Relaxed surfaces of ZrTl3Lu2AuHf (P4mm)

Miller indices refer to the conventional cell with roughly a = 3.3 Å, c = 16.7 Å. A slab's termination, or an adsorbate's site, needn't be the most stable one. Unless it was free, the lattice is the bulk crystal's, which may come from another functional.

A (104) slab (4 Au, 4 Hf, 8 Lu, 12 Tl and 4 Zr atoms), relaxed in r2SCAN with the first 16 atoms held:
32
Lattice="3.2993 0 0 0 21.307 0 0 0 23.2645" pbc="T T F"
Lu 0 4.36 10.21
Au 1.65 1.858 10.337
Tl 1.65 7.16 10.318
Hf 0 9.829 10.322
Tl 1.65 12.49 10.32
Zr 0 15.171 10.334
Tl 1.65 17.862 10.356
Lu 0 20.662 10.464
Lu 0 2.317 12.801
Tl 1.65 5.117 12.908
Hf 0 7.785 12.912
Tl 1.65 10.446 12.91
Zr 0 13.128 12.925
Tl 1.65 15.818 12.946
Au 1.65 21.121 12.927
Lu 0 18.619 13.054
Tl 1.65 9.293 7.414
Tl 1.65 14.439 7.499
Tl 1.65 19.855 7.528
Lu 0 6.621 7.591
Lu 0 1.58 7.869
Au 1.65 4.145 7.851
Hf 0 11.812 7.902
Zr 0 17.114 7.9
Hf 0 5.858 15.325
Lu 0 0.113 15.396
Zr 0 11.107 15.365
Au 1.65 18.851 15.413
Tl 1.65 3.149 15.741
Tl 1.65 8.467 15.747
Lu 0 16.371 15.678
Tl 1.65 13.688 15.829

A (110) slab (5 Au, 5 Hf, 10 Lu, 15 Tl and 5 Zr atoms), relaxed in r2SCAN:
40
Lattice="4.666 0 0 0 16.7278 0 0 0 24.5719" pbc="T T F"
Lu 2.333 4.47 7.246
Lu 2.333 8.101 7.269
Tl 0 2.04 7.413
Tl 0 10.524 7.435
Au 0 6.285 7.523
Tl 0 14.582 7.643
Zr 2.333 16.716 7.905
Hf 2.333 12.495 8.015
Au 2.333 6.259 9.614
Tl 2.333 2.285 9.845
Lu 0 4.473 9.811
Lu 0 8.056 9.829
Tl 2.333 10.234 9.909
Zr 0 0.094 10.096
Hf 0 12.433 10.147
Tl 2.333 14.63 10.087
Zr 2.333 0.157 12.286
Tl 0 2.307 12.286
Lu 2.333 4.459 12.286
Au 0 6.238 12.286
Lu 2.333 8.03 12.286
Tl 0 10.218 12.286
Hf 2.333 12.393 12.286
Tl 0 14.637 12.286
Hf 0 12.433 14.425
Zr 0 0.094 14.476
Tl 2.333 14.63 14.485
Tl 2.333 2.285 14.727
Lu 0 8.056 14.743
Tl 2.333 10.234 14.663
Lu 0 4.473 14.761
Au 2.333 6.259 14.958
Hf 2.333 12.495 16.557
Zr 2.333 16.716 16.667
Tl 0 14.582 16.929
Au 0 6.285 17.049
Tl 0 10.524 17.137
Tl 0 2.04 17.159
Lu 2.333 4.47 17.326
Lu 2.333 8.101 17.303

A (001) slab (1 Au, 1 Hf, 2 Lu, 3 Tl and 1 Zr atoms), relaxed in r2SCAN with the first 3 atoms held:
8
Lattice="3.2993 0 0 0 3.2993 0 0 0 29.703" pbc="T T F"
Tl 1.65 1.65 11.805
Zr 0 0 13.919
Tl 1.65 1.65 16.045
Tl 1.65 1.65 7.708
Hf 0 0 9.698
Lu 0 0 18.303
Au 1.65 1.65 20.253
Lu 0 0 21.957

A (103) slab (4 Au, 4 Hf, 8 Lu, 12 Tl and 4 Zr atoms), relaxed in r2SCAN with the first 13 atoms held:
32
Lattice="3.2993 0 0 0 19.4368 0 0 0 26.1388" pbc="T T F"
Lu 0 0.413 10.919
Tl 1.65 17.06 11.185
Zr 0 14.391 11.522
Tl 1.65 11.731 11.865
Hf 0 9.094 12.222
Tl 1.65 6.449 12.573
Lu 0 3.66 12.84
Au 1.65 1.196 13.299
Lu 0 18.17 13.758
Tl 1.65 15.38 14.024
Zr 0 12.711 14.362
Tl 1.65 10.051 14.705
Hf 0 7.414 15.061
Au 1.65 4.484 7.517
Lu 0 2.181 8.116
Tl 1.65 18.621 8.131
Tl 1.65 13.257 8.823
Zr 0 15.964 8.856
Tl 1.65 8.128 9.452
Hf 0 10.703 9.565
Lu 0 5.405 9.748
Au 1.65 2.86 10.492
Tl 1.65 4.7 15.368
Lu 0 1.831 15.637
Au 1.65 18.777 16.514
Lu 0 16.334 16.698
Zr 0 11.051 17.042
Tl 1.65 13.671 17.146
Hf 0 5.852 17.658
Tl 1.65 8.49 17.768
Tl 1.65 3.3 18.441
Lu 0 0.493 18.557

A (111) slab (5 Au, 5 Hf, 10 Lu, 15 Tl and 5 Zr atoms), relaxed in r2SCAN with the first 15 atoms held:
40
Lattice="4.666 0 0 2.333 16.8897 0 0 0 26.4802" pbc="T T F"
Tl 4.666 1.132 11.094
Lu 2.333 3.376 11.407
Au 4.666 5.244 11.668
Lu 2.333 7.112 11.928
Tl 4.666 9.355 12.241
Hf 2.333 11.433 12.531
Tl 4.666 13.501 12.819
Zr 2.333 15.594 13.111
Tl 2.333 0.81 13.405
Lu 4.666 3.054 13.718
Au 2.333 4.922 13.978
Lu 4.666 6.79 14.239
Tl 2.333 9.033 14.552
Hf 4.666 11.11 14.842
Tl 2.333 13.178 15.13
Tl 4.666 10.281 7.558
Tl 4.666 14.159 8.072
Hf 2.333 12.093 8.28
Tl 2.333 1.37 8.605
Zr 2.333 16.179 8.705
Lu 4.666 3.692 8.941
Lu 4.666 7.278 9.341
Au 2.333 5.451 9.434
Tl 2.333 9.511 9.818
Hf 4.666 11.737 10.378
Tl 2.333 13.841 10.594
Zr 4.666 15.892 10.892
Zr 4.666 15.299 15.337
Tl 4.666 0.603 15.815
Lu 2.333 2.863 16.098
Au 4.666 4.865 16.455
Lu 2.333 6.614 16.724
Hf 2.333 10.752 16.924
Tl 4.666 8.817 17.414
Zr 2.333 14.98 17.519
Tl 4.666 12.838 17.594
Tl 2.333 0.029 18.214
Lu 4.666 2.385 18.552
Au 2.333 4.254 18.58
Lu 4.666 5.838 19.089
